Relaxed point defects in Na8Sn4O11 (P1)

Each is one defect in a periodic cell, named by the atoms that it adds and removes. Nearby atoms may have rearranged, and its site needn't be the most stable one. Unless it was free, the lattice is the bulk crystal's, which may come from another functional.

One Sn vacancy (Na32O44Sn15, charge +2), loosely relaxed in r2SCAN:
91
Lattice="-5.4642 2.8368 -9.2313 1.8671 -11.4081 -0.0091 -10.0817 -5.7025 -0.0085" pbc="T T T"
Na -8.893 -8.365 -9.231
Na -3.704 -8.586 -9.133
Na -4.476 -2.864 -9.115
O -8.109 -1.309 -8.989
O -11.691 -12.743 -8.909
O -12.709 -6.982 -8.86
O -6.944 -7.278 -8.723
Sn -10.838 -5.875 -8.553
Sn -9.969 -11.623 -8.481
Sn -5.522 -5.919 -8.528
Sn -6.381 -0.27 -8.453
O -8.247 -10.488 -8.259
O -13.716 -10.531 -8.224
O -4.651 0.931 -8.245
O -9.387 -4.612 -8.022
Na -7.442 -3.43 -7.815
Na -6.369 -9.125 -7.658
Na -11.926 -8.996 -7.74
Na -12.846 -3.334 -7.742
O -10.215 -7.451 -7.214
O -4.609 -7.488 -7.165
Na -8.2 -6.308 -7.249
O -5.674 -1.812 -7.237
O -11.178 -1.723 -7.177
Na -12.762 -12.11 -6.989
Na -9.077 -0.797 -7.01
Na -3.663 -0.696 -6.952
O -5.236 -11.006 -6.536
O -10.708 -10.908 -6.529
O -11.767 -5.262 -6.529
O -6.151 -5.318 -6.475
Na -9.108 -9.257 -6.42
Na -4.571 -3.646 -6.373
Na -3.557 -9.372 -6.274
Na -10.121 -3.541 -6.313
O -1.815 -7.982 -5.576
O -2.72 -2.431 -5.591
Sn -10.228 -12.573 -5.456
O -7.272 -8.229 -5.526
Sn -5.635 -7.014 -5.502
Sn -11.191 -6.924 -5.518
O -8.141 -2.329 -5.52
Sn -6.347 -1.192 -5.356
Na -12.634 -4.219 -4.675
Na -7.157 -4.244 -4.676
Na -6.083 -9.94 -4.509
O -8.953 -13.801 -4.428
Na -11.773 -9.851 -4.421
O -4.458 -8.275 -4.401
O -9.94 -8.183 -4.444
O -5.45 -2.819 -4.321
O -6.616 -6.266 -3.776
Sn -3.759 -1.588 -3.826
Sn -7.125 -13.275 -3.71
O -10.981 -11.877 -3.701
Sn -8.142 -7.638 -3.717
O -11.9 -6.172 -3.744
O -5.583 -11.925 -3.642
Sn -2.625 -7.596 -3.622
Na -4.73 -4.576 -3.021
O -1.782 -9.19 -2.931
Na -10.146 -4.954 -2.767
Na -9.209 -10.721 -2.687
Na -3.609 -10.452 -2.667
O -2.947 -3.126 -2.699
O -7.507 -9.163 -2.609
O -8.389 -3.436 -2.608
O -3.565 -6.313 -2.506
Na -0.915 -2.132 -2.29
Na -4.506 -13.54 -2.242
Na 0.003 -7.91 -2.207
Na -5.314 -7.834 -2.239
O -7.953 -12.533 -1.992
O -8.931 -6.818 -2.016
O -2.534 -12.405 -1.911
Na -6.316 -10.972 -1.466
Na -0.916 -10.767 -1.537
Na -7.23 -5.267 -1.537
Na -1.741 -5.468 -1.427
O -4.674 -9.59 -0.958
O -8.972 -15.226 -0.949
O -9.955 -9.487 -0.928
O -5.365 -3.777 -0.922
Sn -3.623 -2.589 -0.777
Sn -7.291 -14.082 -0.685
Sn -8.213 -8.358 -0.693
O -5.561 -13.001 -0.274
O -6.528 -7.225 -0.345
Na -4.4 -5.823 -0.256
O -1.875 -1.581 -0.257
O -0.7 -7.112 -0.211

One Sn vacancy (Na32O44Sn15, charge -2), loosely relaxed in r2SCAN:
91
Lattice="-5.4642 2.8368 -9.2313 1.8671 -11.4081 -0.0091 -10.0817 -5.7025 -0.0085" pbc="T T T"
Na -3.58 -8.555 -9.18
O -7.197 -7.009 -8.957
O -8.113 -1.303 -8.955
O -11.776 -12.733 -8.92
O -12.705 -7.012 -8.949
Sn -10.956 -5.921 -8.447
Sn -5.451 -5.941 -8.442
Sn -6.401 -0.25 -8.449
Sn -10 -11.669 -8.346
O -8.211 -10.433 -8.271
O -9.203 -4.771 -8.27
O -3.705 -4.758 -8.258
O -4.651 0.899 -8.262
Na -11.91 -9.003 -7.707
Na -6.425 -9.005 -7.67
Na -7.368 -3.333 -7.65
Na -12.84 -3.217 -7.521
O -11.012 -1.858 -7.503
O -10.203 -7.478 -7.288
O -4.721 -7.509 -7.296
O -5.633 -1.811 -7.282
Na -8.158 -6.421 -6.952
Na -13.67 -6.408 -6.934
Na -9.147 -0.79 -6.947
Na -12.587 -12.192 -6.835
O -10.814 -10.743 -6.774
O -5.322 -10.995 -6.617
O -11.695 -5.269 -6.599
O -6.227 -5.238 -6.629
Na -9.141 -9.335 -6.378
Na -3.704 -9.388 -6.292
Na -4.505 -3.676 -6.308
Na -10.16 -3.51 -6.325
O -1.959 -8.3 -5.558
O -7.135 -8.006 -5.553
O -12.631 -8.004 -5.544
O -8.03 -2.33 -5.535
Sn -10.852 -6.808 -5.329
Sn -5.308 -6.793 -5.31
Sn -6.281 -1.098 -5.339
Na -11.609 -10.074 -4.792
Na -10.672 -15.471 -4.644
Na -6.227 -9.871 -4.586
Na -7.106 -4.251 -4.636
O -9.894 -8.616 -4.313
O -5.313 -2.869 -4.3
O -8.759 -14.389 -4.21
O -4.472 -8.547 -4.218
Sn -2.634 -7.504 -3.841
Sn -8.236 -7.448 -3.831
Sn -3.626 -1.751 -3.807
Sn -7.164 -13.351 -3.732
O -5.719 -11.884 -3.651
O -6.599 -6.184 -3.587
O -1.988 -0.454 -3.623
O -1.187 -6.146 -3.477
Na -9.366 -10.567 -2.996
Na -3.687 -10.45 -2.967
Na -10.112 -4.837 -2.887
Na -4.604 -4.806 -2.949
O -7.519 -9.012 -2.638
O -1.943 -9.023 -2.578
O -2.906 -3.25 -2.601
O -8.284 -3.381 -2.519
Na -10.032 -13.525 -2.428
Na -5.499 -7.858 -2.296
Na -6.364 -2.16 -2.273
Na -0.905 -2.193 -2.311
O -8.014 -12.501 -2
O -2.533 -12.415 -1.987
O -8.998 -6.77 -1.95
O -3.529 -6.792 -1.942
Na -6.356 -10.935 -1.567
Na -0.823 -10.894 -1.581
Na -1.842 -5.232 -1.561
Na -7.233 -5.229 -1.499
O -5.38 -3.716 -0.97
O -9.023 -15.173 -0.928
O -4.481 -9.485 -0.923
O 0.101 -3.792 -0.929
Sn -8.243 -8.327 -0.761
Sn -2.721 -8.304 -0.771
Sn -7.258 -14.039 -0.697
Sn -3.663 -2.593 -0.742
O -5.545 -12.949 -0.346
O -6.521 -7.265 -0.27
O -0.975 -7.251 -0.272
O -1.9 -1.543 -0.28
Na -3.678 -11.421 -0.023
Na -4.594 -5.692 -0.049
Na 0.898 -5.728 -0.032

One Sn vacancy (Na32O44Sn15, charge -4), loosely relaxed in r2SCAN:
91
Lattice="-5.4642 2.8368 -9.2313 1.8671 -11.4081 -0.0091 -10.0817 -5.7025 -0.0085" pbc="T T T"
Na -13.642 -14.251 -9.195
O -11.792 -12.703 -8.98
O -12.683 -7.017 -8.954
O -8.104 -1.289 -8.972
O -7.194 -7.014 -8.945
Sn -10.011 -11.661 -8.378
Sn -5.432 -5.953 -8.436
Sn -10.947 -5.941 -8.433
Sn -6.379 -0.259 -8.434
O -8.201 -10.446 -8.267
O -9.202 -4.779 -8.257
O -4.625 0.898 -8.251
O -3.7 -4.796 -8.213
Na -11.904 -9.027 -7.707
Na -6.427 -9.018 -7.654
Na -7.366 -3.363 -7.632
O -11.038 -1.87 -7.554
Na -12.838 -3.229 -7.516
O -10.165 -7.506 -7.29
O -4.72 -7.537 -7.283
O -5.591 -1.825 -7.273
Na -12.591 -12.199 -6.873
Na -13.652 -6.436 -6.92
Na -8.15 -6.44 -6.93
Na -9.177 -0.784 -6.918
O -10.821 -10.769 -6.779
O -5.241 -11.051 -6.584
O -11.669 -5.302 -6.587
O -6.232 -5.271 -6.626
Na -9.106 -9.428 -6.321
Na -3.717 -9.407 -6.262
Na -4.501 -3.718 -6.284
Na -10.166 -3.493 -6.293
O -1.971 -8.313 -5.563
O -12.573 -8.048 -5.572
O -8.035 -2.4 -5.647
O -7.104 -8.029 -5.533
Sn -10.84 -6.865 -5.316
Sn -5.314 -6.788 -5.299
Sn -6.361 -1.256 -5.318
Na -11.607 -10.073 -4.791
Na -10.725 -15.557 -4.64
Na -6.236 -9.978 -4.543
Na -7.283 -4.186 -4.514
O -9.888 -8.642 -4.294
O -5.374 -2.909 -4.336
O -8.866 -14.544 -4.181
O -4.475 -8.534 -4.206
Sn -7.565 -13.015 -3.96
Sn -3.682 -1.602 -3.886
Sn -2.64 -7.507 -3.846
Sn -8.239 -7.429 -3.838
O -5.262 -11.825 -3.643
O -11.929 -6.191 -3.606
O -6.589 -6.158 -3.578
O -1.215 -6.143 -3.476
Na -9.295 -10.617 -3.037
Na -3.637 -10.465 -2.958
Na -4.617 -4.732 -2.999
Na -10.078 -4.789 -2.893
O -2.947 -3.171 -2.655
O -7.5 -8.976 -2.625
O -1.95 -9.013 -2.567
O -8.409 -3.154 -2.634
Na -10.047 -13.551 -2.416
Na -4.543 -13.524 -2.321
Na -5.495 -7.849 -2.29
Na -0.91 -2.197 -2.312
O -2.506 -12.374 -1.915
O -8.984 -6.759 -1.926
O -3.527 -6.786 -1.923
O -8.126 -12.417 -1.804
Na -6.322 -10.986 -1.63
Na -0.778 -10.886 -1.586
Na -1.827 -5.216 -1.568
Na -7.249 -5.169 -1.529
O -5.384 -3.705 -1.002
O -4.475 -9.479 -0.914
O 1.038 -9.485 -0.904
O 0.11 -3.787 -0.921
Sn -7.275 -13.98 -0.782
Sn -8.227 -8.328 -0.759
Sn -2.718 -8.306 -0.758
Sn -3.663 -2.567 -0.772
O -5.525 -12.937 -0.332
O -6.505 -7.265 -0.254
O -0.987 -7.256 -0.254
O -1.877 -1.545 -0.249
Na -4.585 -5.684 -0.062
Na -3.669 -11.434 -0.029
Na 0.904 -5.737 -0.005

One Sn vacancy (Na32O44Sn15, charge -3, atomic moments summing to 0.6 μB), loosely relaxed in r2SCAN:
91
Lattice="-5.4642 2.8368 -9.2313 1.8671 -11.4081 -0.0091 -10.0817 -5.7025 -0.0085" pbc="T T T"
Na -3.575 -8.552 -9.187
O -11.785 -12.722 -8.957
O -12.695 -7.012 -8.951
O -7.193 -7.013 -8.953
O -8.111 -1.295 -8.96
Sn -10.012 -11.665 -8.359
Sn -10.954 -5.928 -8.442
Sn -5.44 -5.947 -8.443
Sn -6.387 -0.256 -8.442
O -8.208 -10.44 -8.27
O -9.202 -4.775 -8.264
O -4.638 0.9 -8.259
O -3.703 -4.777 -8.242
Na -11.91 -9.015 -7.707
Na -6.427 -9.012 -7.662
Na -7.367 -3.343 -7.635
Na -12.84 -3.224 -7.523
O -11.026 -1.865 -7.529
O -10.189 -7.489 -7.288
O -4.721 -7.522 -7.29
O -5.611 -1.824 -7.284
Na -12.589 -12.196 -6.86
Na -13.665 -6.421 -6.929
Na -8.153 -6.433 -6.945
Na -9.165 -0.78 -6.916
O -10.821 -10.755 -6.774
O -5.272 -11.028 -6.594
O -11.684 -5.28 -6.594
O -6.232 -5.257 -6.628
Na -9.125 -9.383 -6.348
Na -3.71 -9.398 -6.277
Na -4.506 -3.706 -6.301
Na -10.159 -3.491 -6.298
O -1.966 -8.305 -5.562
O -12.612 -8.019 -5.553
O -8.008 -2.349 -5.577
O -7.121 -8.018 -5.543
Sn -10.849 -6.831 -5.326
Sn -5.314 -6.793 -5.304
Sn -6.291 -1.174 -5.316
Na -11.614 -10.07 -4.79
Na -10.686 -15.499 -4.644
Na -6.236 -9.931 -4.563
Na -7.195 -4.216 -4.568
O -9.898 -8.622 -4.306
O -5.33 -2.905 -4.312
O -8.791 -14.472 -4.182
O -4.477 -8.549 -4.212
Sn -7.321 -13.151 -3.839
Sn -2.643 -7.508 -3.845
Sn -8.238 -7.442 -3.831
Sn -3.659 -1.69 -3.84
O -5.497 -11.898 -3.619
O -6.598 -6.172 -3.584
O -1.936 -0.469 -3.618
O -1.21 -6.146 -3.479
Na -9.323 -10.603 -3.044
Na -3.688 -10.471 -2.966
Na -4.61 -4.774 -2.97
Na -10.091 -4.807 -2.896
O -7.511 -8.997 -2.632
O -1.953 -9.023 -2.578
O -8.35 -3.246 -2.586
O -2.925 -3.214 -2.625
Na -10.033 -13.531 -2.433
Na -4.521 -13.553 -2.298
Na -5.501 -7.854 -2.293
Na -0.911 -2.192 -2.313
O -2.525 -12.398 -1.96
O -8.054 -12.447 -1.898
O -8.995 -6.762 -1.941
O -3.532 -6.792 -1.932
Na -6.33 -10.95 -1.578
Na -0.807 -10.889 -1.591
Na -1.833 -5.227 -1.563
Na -7.245 -5.197 -1.519
O -5.383 -3.71 -0.984
O -4.48 -9.483 -0.917
O 1.049 -9.474 -0.917
O 0.104 -3.79 -0.929
Sn -8.238 -8.328 -0.763
Sn -2.72 -8.309 -0.767
Sn -3.664 -2.58 -0.757
Sn -7.261 -14.009 -0.741
O -5.531 -12.943 -0.333
O -6.516 -7.263 -0.263
O -0.983 -7.255 -0.266
O -1.893 -1.547 -0.264
Na -4.588 -5.686 -0.054
Na -3.671 -11.428 -0.026
Na 0.902 -5.734 -0.029

One O vacancy (Na32O43Sn16, charge +2), loosely relaxed in r2SCAN:
91
Lattice="-5.4642 2.8368 -9.2313 1.8671 -11.4081 -0.0091 -10.0817 -5.7025 -0.0085" pbc="T T T"
Na -14.604 -8.563 -9.241
Na -10.05 -2.864 -9.205
O -12.689 -7.007 -8.978
O -7.168 -6.986 -8.977
O -11.742 -12.736 -8.944
O -8.116 -1.29 -8.915
Sn -10.019 -11.632 -8.464
Sn -5.443 -5.935 -8.471
Sn -10.956 -5.948 -8.449
Sn -6.368 -0.23 -8.43
O -8.266 -10.476 -8.265
O -14.699 -4.781 -8.261
O -3.701 -4.793 -8.254
O -9.196 -4.79 -8.232
Na -6.441 -9.073 -7.692
Na -11.933 -9.036 -7.687
Na -7.357 -3.3 -7.65
Na -12.841 -3.327 -7.646
O -10.23 -7.527 -7.267
O -5.638 -1.802 -7.261
O -4.711 -7.503 -7.225
O -11.105 -1.768 -7.22
Na -12.733 -12.174 -6.961
Na -8.218 -6.46 -6.991
Na -13.666 -6.437 -6.961
Na -9.063 -0.731 -6.939
O -10.819 -10.964 -6.669
O -5.247 -10.958 -6.583
O -11.66 -5.309 -6.559
O -6.153 -5.325 -6.553
Na -9.16 -9.384 -6.334
Na -3.549 -9.371 -6.304
Na -10.012 -3.674 -6.313
Na -4.542 -3.628 -6.326
O -11.678 -13.77 -5.575
O -12.699 -8.051 -5.565
O -7.288 -8.144 -5.62
O -8.056 -2.315 -5.526
Sn -9.999 -12.554 -5.402
Sn -5.637 -7 -5.444
Sn -10.932 -6.909 -5.347
Sn -6.271 -1.101 -5.322
Na -11.786 -9.945 -4.667
Na -6.243 -9.915 -4.588
Na -12.629 -4.201 -4.603
Na -7.127 -4.234 -4.604
O -4.473 -8.359 -4.398
O -8.871 -14.266 -4.326
O -10.012 -8.614 -4.308
O -5.336 -2.888 -4.292
Sn -7.186 -13.283 -3.755
Sn -8.353 -7.38 -3.848
Sn -2.778 -7.284 -3.833
Sn -3.662 -1.755 -3.801
O -6.45 -6.223 -3.729
O -5.677 -11.881 -3.632
O -1.96 -0.501 -3.642
Na -9.124 -10.437 -2.952
Na -3.678 -10.461 -2.939
Na -10.129 -4.844 -2.93
Na -4.643 -4.788 -2.906
O -7.503 -8.903 -2.681
O -2.008 -8.845 -2.688
O -8.353 -3.365 -2.568
O -2.906 -3.287 -2.613
Na -10.006 -13.655 -2.317
Na -5.493 -7.826 -2.286
Na -6.375 -2.168 -2.282
Na -0.913 -2.174 -2.279
O -8.036 -12.509 -2
O -2.525 -12.446 -1.958
O -8.985 -6.726 -1.929
O -3.505 -6.7 -1.844
Na -0.8 -10.959 -1.553
Na -6.325 -10.945 -1.556
Na -7.24 -5.241 -1.545
Na -1.797 -5.182 -1.451
O -4.454 -9.47 -0.935
O 1.06 -9.497 -0.918
O -5.387 -3.771 -0.904
O 0.116 -3.779 -0.927
Sn -8.22 -8.302 -0.766
Sn -2.73 -8.277 -0.756
Sn -7.271 -14.046 -0.731
Sn -3.64 -2.608 -0.741
O -5.559 -12.956 -0.303
O -6.484 -7.248 -0.252
O -0.959 -7.234 -0.282
O -1.903 -1.545 -0.263
Na -3.651 -11.412 -0.021
Na -10.067 -5.725 -0.018

One O vacancy (Na32O43Sn16, charge +4), loosely relaxed in r2SCAN:
91
Lattice="-5.4642 2.8368 -9.2313 1.8671 -11.4081 -0.0091 -10.0817 -5.7025 -0.0085" pbc="T T T"
Na -3.654 -8.603 -9.198
Na -4.577 -2.891 -9.192
O -7.182 -7.015 -8.974
O -11.681 -12.677 -8.895
O -12.662 -6.993 -8.915
O -8.143 -1.305 -8.938
Sn -10.076 -11.418 -8.518
Sn -10.923 -5.911 -8.476
Sn -5.453 -5.964 -8.438
Sn -6.39 -0.26 -8.437
O -9.193 -4.753 -8.253
O -3.702 -4.792 -8.274
O -4.636 0.911 -8.251
O -8.269 -10.456 -8.229
Na -12.009 -8.996 -7.723
Na -6.409 -9.025 -7.661
Na -7.346 -3.352 -7.679
Na -12.984 -3.347 -7.685
O -4.698 -7.534 -7.268
O -5.653 -1.835 -7.258
O -10.222 -7.456 -7.216
Na -12.758 -12.122 -6.951
Na -8.135 -6.482 -6.995
Na -3.66 -0.733 -6.951
Na -9.071 -0.688 -6.925
O -10.783 -10.912 -6.656
O -5.227 -11.031 -6.556
O -6.192 -5.325 -6.569
O -11.643 -5.26 -6.545
Na -3.601 -9.392 -6.298
Na -9.101 -9.295 -6.33
Na -9.964 -3.711 -6.266
Na -4.551 -3.702 -6.303
O -11.717 -13.752 -5.612
O -8.136 -2.396 -5.566
O -2.715 -2.43 -5.592
O -7.155 -8.044 -5.521
Sn -11.195 -6.955 -5.469
Sn -10.036 -12.575 -5.385
Sn -5.333 -6.869 -5.352
Sn -6.35 -1.223 -5.356
Na -10.809 -15.584 -4.557
Na -6.164 -9.958 -4.637
Na -11.796 -9.911 -4.569
Na -7.108 -4.276 -4.64
O -9.872 -8.137 -4.437
O -8.917 -14.257 -4.283
O -4.432 -8.575 -4.311
O -5.438 -2.866 -4.302
Sn -7.186 -13.341 -3.754
Sn -2.753 -7.399 -3.842
Sn -3.78 -1.653 -3.822
O -5.655 -11.959 -3.692
O -10.993 -11.873 -3.701
Sn -8.046 -7.556 -3.719
O -11.946 -6.188 -3.727
O -6.526 -6.201 -3.629
Na -3.709 -10.461 -2.957
Na -4.648 -4.759 -2.977
Na -9.175 -10.629 -2.804
Na -10.164 -4.859 -2.842
O -1.974 -8.937 -2.672
O -2.956 -3.201 -2.664
O -7.463 -9.102 -2.585
O -8.364 -3.407 -2.549
Na -5.425 -7.879 -2.28
Na 0.036 -7.881 -2.299
Na -6.394 -2.172 -2.285
Na -0.9 -2.129 -2.3
O -8.014 -12.513 -2.028
O -8.919 -6.795 -1.997
O -3.435 -6.718 -1.966
O -2.553 -12.434 -1.904
Na -6.32 -10.945 -1.563
Na -0.828 -10.92 -1.571
Na -1.739 -5.211 -1.551
Na -7.24 -5.235 -1.509
O -4.442 -9.451 -0.925
O 1.054 -9.513 -0.912
O 0.116 -3.783 -0.92
Sn -2.685 -8.304 -0.781
O -5.4 -3.766 -0.799
Sn -7.322 -14.047 -0.744
Sn -8.225 -8.34 -0.717
Sn -3.629 -2.594 -0.75
O -5.614 -12.867 -0.353
O -0.958 -7.26 -0.27
O -6.493 -7.234 -0.246
Na -4.476 -5.744 -0.172
O -1.9 -1.554 -0.247
Na -3.582 -11.353 -0.054

One O vacancy (Na32O43Sn16, charge -2), loosely relaxed in r2SCAN:
91
Lattice="-5.4642 2.8368 -9.2313 1.8671 -11.4081 -0.0091 -10.0817 -5.7025 -0.0085" pbc="T T T"
Na -10.091 -2.868 -9.182
Na -4.541 -2.881 -9.224
O -11.773 -12.702 -9.014
O -12.694 -7.019 -8.955
O -7.214 -7.01 -8.988
O -8.12 -1.297 -8.922
Sn -10.049 -11.625 -8.459
Sn -5.467 -5.951 -8.479
Sn -10.95 -5.964 -8.433
Sn -6.364 -0.254 -8.419
O -8.259 -10.481 -8.253
O -14.699 -4.792 -8.265
O -3.708 -4.803 -8.252
O -9.215 -4.799 -8.208
Na -11.934 -9.036 -7.679
Na -7.332 -3.344 -7.653
Na -6.425 -9.039 -7.638
Na -12.855 -3.337 -7.649
O -4.742 -7.543 -7.361
O -10.197 -7.548 -7.286
O -5.572 -1.823 -7.284
O -11.157 -1.758 -7.23
Na -12.776 -12.197 -6.99
Na -8.172 -6.479 -6.959
Na -13.646 -6.458 -6.926
Na -9.083 -0.74 -6.901
O -10.88 -10.909 -6.737
O -6.305 -5.236 -6.723
O -5.186 -11.01 -6.569
O -11.684 -5.312 -6.587
Na -9.138 -9.425 -6.299
Na -3.61 -9.328 -6.282
Na -10.019 -3.655 -6.288
Na -4.545 -3.737 -6.3
O -11.775 -13.888 -5.688
O -7.965 -2.372 -5.631
O -12.59 -8.06 -5.549
O -7.144 -8.038 -5.539
Sn -5.394 -6.744 -5.355
Sn -10.109 -12.607 -5.316
Sn -10.846 -6.863 -5.317
Sn -6.267 -1.212 -5.312
Na -11.745 -9.984 -4.666
Na -6.141 -9.928 -4.567
Na -12.689 -4.242 -4.612
Na -7.209 -4.202 -4.588
O -8.988 -14.342 -4.348
O -9.909 -8.671 -4.267
O -5.329 -2.938 -4.3
O -4.369 -8.536 -4.248
Sn -7.321 -12.941 -3.927
Sn -3.673 -1.675 -3.854
Sn -8.258 -7.449 -3.824
Sn -2.721 -7.324 -3.806
O -5.271 -11.861 -3.602
O -6.671 -6.154 -3.57
O -1.905 -0.496 -3.589
Na -9.077 -10.516 -2.979
Na -3.641 -10.43 -2.958
Na -4.649 -4.803 -2.953
Na -10.144 -4.718 -3.001
O -8.453 -3.156 -2.675
O -7.466 -8.964 -2.612
O -1.968 -8.933 -2.601
O -2.922 -3.258 -2.63
Na -10.007 -13.631 -2.346
Na -5.485 -7.835 -2.3
Na -6.398 -2.167 -2.31
Na -0.914 -2.185 -2.294
O -2.513 -12.449 -1.917
O -9.017 -6.773 -1.931
O -8.111 -12.393 -1.837
O -3.583 -6.717 -1.754
Na -6.283 -10.954 -1.585
Na -0.813 -10.92 -1.569
Na -7.307 -5.21 -1.574
Na -1.831 -5.228 -1.487
O 1.038 -9.48 -0.957
O -4.484 -9.484 -0.915
O -5.399 -3.77 -0.909
O 0.101 -3.794 -0.925
Sn -7.304 -13.977 -0.804
Sn -8.225 -8.323 -0.758
Sn -2.746 -8.292 -0.752
Sn -3.65 -2.607 -0.751
O -5.544 -12.935 -0.321
O -0.979 -7.237 -0.328
O -6.501 -7.262 -0.241
O -1.902 -1.566 -0.241
Na -3.645 -11.419 -0.032
Na -0.019 -0.005 -0.013

One O vacancy (Na32O43Sn16, charge +1, atomic moments summing to 0.6 μB), loosely relaxed in r2SCAN:
91
Lattice="-5.4642 2.8368 -9.2313 1.8671 -11.4081 -0.0091 -10.0817 -5.7025 -0.0085" pbc="T T T"
Na -10.064 -2.872 -9.213
Na -4.538 -2.871 -9.235
O -11.747 -12.724 -8.957
O -12.698 -7.017 -8.972
O -7.186 -6.995 -8.983
O -8.124 -1.292 -8.92
Sn -10.019 -11.633 -8.463
Sn -5.457 -5.94 -8.467
Sn -10.96 -5.957 -8.445
Sn -6.376 -0.236 -8.43
O -8.266 -10.473 -8.263
O -3.699 -4.788 -8.267
O -4.625 0.916 -8.256
O -9.206 -4.794 -8.237
Na -11.931 -9.036 -7.671
Na -6.421 -9.041 -7.659
Na -12.85 -3.329 -7.655
Na -7.353 -3.324 -7.652
O -10.219 -7.533 -7.275
O -4.718 -7.508 -7.276
O -5.639 -1.808 -7.264
O -11.113 -1.775 -7.238
Na -12.745 -12.172 -6.959
Na -13.663 -6.45 -6.954
Na -8.19 -6.459 -6.974
Na -9.073 -0.729 -6.939
O -10.811 -10.962 -6.664
O -5.249 -10.963 -6.587
O -11.679 -5.306 -6.576
O -6.214 -5.279 -6.614
Na -9.125 -9.376 -6.323
Na -3.562 -9.353 -6.3
Na -10.028 -3.68 -6.319
Na -4.541 -3.657 -6.317
O -11.667 -13.788 -5.613
O -7.198 -8.062 -5.576
O -12.667 -8.045 -5.552
O -8.063 -2.31 -5.534
Sn -9.99 -12.558 -5.396
Sn -5.49 -6.877 -5.386
Sn -10.892 -6.879 -5.335
Sn -6.272 -1.104 -5.323
Na -11.773 -9.947 -4.662
Na -6.205 -9.88 -4.587
Na -12.645 -4.213 -4.604
Na -7.138 -4.227 -4.62
O -8.892 -14.293 -4.321
O -9.962 -8.635 -4.299
O -4.412 -8.436 -4.334
O -5.343 -2.881 -4.295
Sn -7.22 -13.255 -3.774
Sn -8.302 -7.408 -3.841
Sn -2.726 -7.297 -3.823
Sn -3.661 -1.745 -3.81
O -6.545 -6.198 -3.657
O -5.669 -11.884 -3.637
O -1.968 -0.498 -3.624
Na -9.126 -10.453 -2.95
Na -3.689 -10.449 -2.952
Na -10.135 -4.838 -2.935
Na -4.649 -4.797 -2.932
O -7.489 -8.936 -2.656
O -1.995 -8.892 -2.661
O -8.371 -3.338 -2.583
O -2.914 -3.284 -2.616
Na -10.021 -13.651 -2.318
Na -5.487 -7.837 -2.292
Na -6.387 -2.168 -2.289
Na -0.911 -2.181 -2.288
O -8.05 -12.487 -2.001
O -2.535 -12.449 -1.958
O -8.995 -6.746 -1.939
O -3.524 -6.715 -1.841
Na -0.811 -10.951 -1.555
Na -6.323 -10.942 -1.557
Na -7.258 -5.241 -1.557
Na -1.816 -5.2 -1.462
O -4.467 -9.477 -0.932
O 1.052 -9.489 -0.931
O -5.392 -3.77 -0.91
O 0.106 -3.786 -0.925
Sn -8.224 -8.312 -0.765
Sn -2.732 -8.289 -0.76
Sn -7.287 -14.037 -0.747
Sn -3.647 -2.605 -0.745
O -5.564 -12.956 -0.301
O -6.493 -7.257 -0.253
O -0.966 -7.238 -0.299
O -1.91 -1.547 -0.26
Na -3.648 -11.406 -0.018
Na -0.002 -0.014 -0.005

One O vacancy (Na32O43Sn16, charge -1, atomic moments summing to 0.8 μB), loosely relaxed in r2SCAN:
91
Lattice="-5.4642 2.8368 -9.2313 1.8671 -11.4081 -0.0091 -10.0817 -5.7025 -0.0085" pbc="T T T"
Na -10.075 -2.874 -9.205
O -11.764 -12.709 -8.994
O -12.696 -7.019 -8.961
O -7.206 -7.008 -8.986
O -8.123 -1.292 -8.924
Sn -10.04 -11.635 -8.454
Sn -5.464 -5.948 -8.47
Sn -10.95 -5.963 -8.437
Sn -6.368 -0.247 -8.424
O -8.266 -10.482 -8.255
O -14.701 -4.79 -8.266
O -3.701 -4.792 -8.265
O -9.21 -4.795 -8.225
Na -11.933 -9.037 -7.666
Na -12.85 -3.34 -7.652
Na -7.342 -3.338 -7.651
Na -6.422 -9.032 -7.645
O -10.203 -7.545 -7.285
O -4.736 -7.53 -7.341
O -5.602 -1.819 -7.278
O -11.137 -1.769 -7.233
Na -12.772 -12.189 -6.977
Na -8.17 -6.474 -6.961
Na -13.654 -6.458 -6.94
Na -9.08 -0.731 -6.912
O -10.843 -10.943 -6.687
O -6.284 -5.236 -6.696
O -5.204 -10.996 -6.572
O -11.686 -5.307 -6.59
Na -9.125 -9.402 -6.305
Na -3.592 -9.326 -6.294
Na -10.022 -3.666 -6.299
Na -4.548 -3.709 -6.305
O -11.733 -13.859 -5.676
O -8.009 -2.339 -5.585
O -12.615 -8.045 -5.549
O -7.135 -8.027 -5.544
Sn -10.063 -12.603 -5.345
Sn -10.854 -6.858 -5.322
Sn -5.38 -6.753 -5.346
Sn -6.269 -1.175 -5.315
Na -11.761 -9.957 -4.654
Na -6.155 -9.9 -4.583
Na -12.683 -4.239 -4.613
Na -7.197 -4.207 -4.593
O -8.967 -14.328 -4.336
O -9.913 -8.66 -4.277
O -4.362 -8.527 -4.263
O -5.345 -2.911 -4.298
Sn -7.304 -13.044 -3.88
Sn -8.254 -7.443 -3.828
Sn -2.701 -7.336 -3.812
Sn -3.675 -1.693 -3.84
O -5.435 -11.881 -3.61
O -6.644 -6.159 -3.586
O -1.934 -0.494 -3.598
Na -9.095 -10.495 -2.969
Na -3.68 -10.446 -2.962
Na -10.146 -4.76 -2.984
Na -4.656 -4.793 -2.954
O -8.439 -3.205 -2.655
O -7.468 -8.964 -2.62
O -1.972 -8.945 -2.612
O -2.926 -3.26 -2.627
Na -10.016 -13.64 -2.332
Na -5.481 -7.835 -2.302
Na -6.404 -2.166 -2.3
Na -0.914 -2.179 -2.296
O -2.53 -12.45 -1.93
O -8.079 -12.421 -1.907
O -9.01 -6.769 -1.938
O -3.551 -6.721 -1.803
Na -6.294 -10.945 -1.565
Na -0.821 -10.928 -1.567
Na -7.29 -5.224 -1.561
Na -1.82 -5.222 -1.478
O -9.038 -15.183 -0.958
O -4.481 -9.484 -0.921
O -5.398 -3.77 -0.906
O 0.102 -3.793 -0.928
Sn -7.298 -14.001 -0.786
Sn -8.226 -8.319 -0.761
Sn -2.741 -8.298 -0.76
Sn -3.652 -2.605 -0.751
O -5.552 -12.944 -0.302
O -0.976 -7.241 -0.321
O -6.497 -7.262 -0.247
O -1.908 -1.562 -0.248
Na -3.643 -11.415 -0.028
Na 0.928 -5.717 -0.007
Na -0.02 -0.01 -0.011
